Relaxed surfaces of Ni2Ga3 (P-3m1)

Miller indices refer to the conventional cell with roughly a = 4.0 Å, c = 4.9 Å. A slab's termination, or an adsorbate's site, needn't be the most stable one. Unless it was free, the lattice is the bulk crystal's, which may come from another functional.

A (01-11) slab (18 Ga and 12 Ni atoms), relaxed in r2SCAN:
30
Lattice="4.0233 0 0 -2.0117 5.9686 0 0 0 29.8633" pbc="T T F"
Ga 2.012 3.463 7.252
Ni 0 4.819 7.498
Ga 0 0.166 7.633
Ni 2.012 1.276 8.384
Ga 0 2.753 8.72
Ga 0 5.279 9.853
Ni 0 0.813 10.15
Ga 2.012 2.058 10.664
Ni 0 3.286 11.247
Ga 2.012 4.812 11.553
Ga 0 1.3 12.643
Ni 2.012 2.83 12.967
Ga 0 4.074 13.525
Ni 2.012 5.308 14.053
Ga 2.012 0.87 14.389
Ga 2.012 3.331 15.474
Ni 0 4.862 15.811
Ga 0 0.128 16.338
Ni 2.012 1.372 16.896
Ga 0 2.901 17.22
Ga 0 5.358 18.31
Ni 0 0.915 18.617
Ga 2.012 2.144 19.199
Ni 0 3.389 19.714
Ga 2.012 4.891 20.01
Ga 0 1.448 21.144
Ni 2.012 2.926 21.48
Ga 0 4.036 22.231
Ni 2.012 5.351 22.365
Ga 2.012 0.739 22.611

A (11-20) slab (18 Ga and 12 Ni atoms), relaxed in r2SCAN:
30
Lattice="4.846 0 0 0 6.9686 0 0 0 24.0383" pbc="T T F"
Ga 0 0 6.891
Ga 1.734 2.37 6.958
Ga 3.112 4.599 6.958
Ni 4.179 2.315 7.074
Ni 0.667 4.654 7.074
Ni 0.683 1.14 9.042
Ga 3.095 1.152 8.956
Ga 0 3.484 9.03
Ga 1.751 5.816 8.956
Ni 4.163 5.828 9.042
Ga 0 0 11.023
Ga 1.751 2.314 11.005
Ni 4.157 2.319 11.021
Ni 0.689 4.65 11.021
Ga 3.095 4.655 11.005
Ni 0.689 1.166 13.017
Ga 3.095 1.17 13.033
Ga 0 3.484 13.015
Ga 1.751 5.798 13.033
Ni 4.157 5.803 13.017
Ga 0 0 15.008
Ni 4.163 2.344 14.997
Ni 0.683 4.624 14.997
Ga 1.751 2.332 15.082
Ga 3.095 4.637 15.082
Ni 0.667 1.169 16.964
Ni 4.179 5.799 16.964
Ga 3.112 1.115 17.08
Ga 0 3.484 17.147
Ga 1.734 5.854 17.08

A (10-10) slab (24 Ga and 16 Ni atoms), relaxed in r2SCAN:
40
Lattice="4.846 0 0 0 8.0466 0 0 0 27.9171" pbc="T T F"
Ga 0.312 0 7.065
Ni 0.705 1.988 8.241
Ga 3.136 2.012 8.175
Ga 3.136 6.035 8.175
Ni 0.705 6.059 8.241
Ga 1.732 4.023 9.123
Ni 4.18 4.023 9.254
Ga 1.781 0 9.37
Ni 4.171 0 9.386
Ga 4.845 2.027 10.496
Ga 4.845 6.019 10.496
Ga 3.093 4.023 11.534
Ni 0.701 0 11.664
Ga 3.112 0 11.672
Ni 0.687 4.023 11.652
Ga 1.753 2.03 12.794
Ni 4.164 2.007 12.806
Ga 1.753 6.017 12.794
Ni 4.164 6.04 12.806
Ga 4.818 4.023 13.945
Ga 0.028 0 13.972
Ni 0.682 2.017 15.111
Ga 3.093 1.993 15.123
Ni 0.682 6.03 15.111
Ga 3.093 6.053 15.123
Ga 1.734 4.023 16.245
Ni 4.159 0 16.265
Ni 4.145 4.023 16.254
Ga 1.753 0 16.383
Ga 0.001 1.996 17.421
Ga 0.001 6.051 17.421
Ni 0.675 4.023 18.532
Ga 3.065 4.023 18.547
Ni 0.666 0 18.663
Ga 3.114 0 18.794
Ga 1.71 2.012 19.742
Ni 4.141 2.036 19.676
Ga 1.71 6.035 19.742
Ni 4.141 6.011 19.676
Ga 4.534 4.023 20.852

A (02-21) slab (42 Ga and 28 Ni atoms), relaxed in r2SCAN:
70
Lattice="4.0233 0 0 0 20.5985 0 0 0 25.4559" pbc="T T F"
Ga 0 0.363 6.915
Ga 2.012 3.429 7.359
Ga 0 13.799 7.437
Ni 2.012 1.014 7.863
Ni 0 4.696 7.972
Ni 0 11.405 8.038
Ni 2.012 15.006 7.954
Ga 0 16.252 8.45
Ga 2.012 5.91 8.457
Ga 2.012 12.621 8.471
Ga 0 2.439 8.695
Ga 0 9.098 8.725
Ga 2.012 19.366 8.69
Ni 0 0.142 9.438
Ni 2.012 10.412 9.388
Ni 2.012 17.111 9.437
Ni 0 6.799 9.451
Ga 2.012 8.149 10.186
Ga 0 18.458 10.2
Ga 2.012 1.18 10.283
Ga 0 11.455 10.338
Ga 2.012 14.799 10.332
Ga 0 4.54 10.393
Ni 2.012 5.889 11.043
Ni 0 16.187 11.027
Ni 2.012 12.529 11.143
Ni 0 2.242 11.19
Ga 2.012 17.237 11.847
Ga 2.012 3.618 11.899
Ga 0 6.951 11.88
Ga 2.012 10.217 11.93
Ga 0 13.901 11.852
Ga 0 20.526 11.955
Ni 2.012 1.319 12.682
Ni 2.012 7.951 12.749
Ni 0 11.624 12.707
Ni 0 18.255 12.774
Ga 0 9.357 13.526
Ga 2.012 19.647 13.501
Ga 0 2.338 13.609
Ga 2.012 5.673 13.604
Ga 2.012 12.624 13.576
Ga 0 15.956 13.557
Ni 0 7.045 14.313
Ni 2.012 17.333 14.266
Ni 2.012 3.388 14.429
Ni 0 13.686 14.413
Ga 0 4.775 15.124
Ga 2.012 8.119 15.118
Ga 2.012 15.034 15.063
Ga 0 18.395 15.173
Ga 2.012 1.116 15.256
Ga 0 11.426 15.27
Ni 0 2.464 16.019
Ni 2.012 12.776 16.005
Ni 2.012 19.433 16.018
Ni 0 9.163 16.068
Ga 2.012 10.477 16.731
Ga 0 0.208 16.766
Ga 2.012 17.135 16.761
Ga 2.012 3.323 17.006
Ga 0 6.954 16.985
Ga 0 13.664 16.999
Ni 2.012 8.17 17.418
Ni 0 4.568 17.502
Ni 2.012 14.879 17.484
Ni 0 18.561 17.593
Ga 2.012 5.776 18.019
Ga 0 16.146 18.097
Ga 2.012 19.211 18.541
